Relaxed crystal structures

NaYPb (P63/mmc), relaxed in r2SCAN:
{"group": "P6_3/mmc", "cell": {"a": 5.432, "c": 6.483}, "sites": [["Na", "2a", 0, 0, 0], ["Y", "2c", "1/3", "2/3", 0.25], ["Pb", "2d", "1/3", "2/3", 0.75]]}
